Relaxed surfaces of CuAsF6 (C2/m)

Miller indices refer to the conventional cell with roughly a = 9.6 Å, b = 5.5 Å, c = 5.5 Å, beta = 125.1°. A slab's termination, or an adsorbate's site, needn't be the most stable one. Unless it was free, the lattice is the bulk crystal's, which may come from another functional.

A (100) slab (3 As, 3 Cu and 18 F atoms), relaxed in r2SCAN:
24
Lattice="5.292 0 0 0 5.5312 0 0 0 25.0141" pbc="T T F"
F 4.983 0 7.021
F 1.352 1.255 8.389
F 1.352 4.276 8.389
As 0.129 0 8.675
Cu 2.763 2.766 8.831
F 4.214 1.263 9.024
F 4.214 4.269 9.024
F 0.562 0 10.399
F 2.028 2.766 10.858
F 3.82 1.514 12.072
F 3.82 4.017 12.072
Cu 0 0 12.507
As 2.646 2.766 12.507
F 1.472 1.514 12.942
F 1.472 4.017 12.942
F 3.264 2.766 14.157
F 4.73 0 14.615
F 1.078 1.263 15.991
F 1.078 4.269 15.991
Cu 2.529 2.766 16.183
As 5.164 0 16.339
F 3.94 1.255 16.625
F 3.94 4.276 16.625
F 0.31 0 17.993
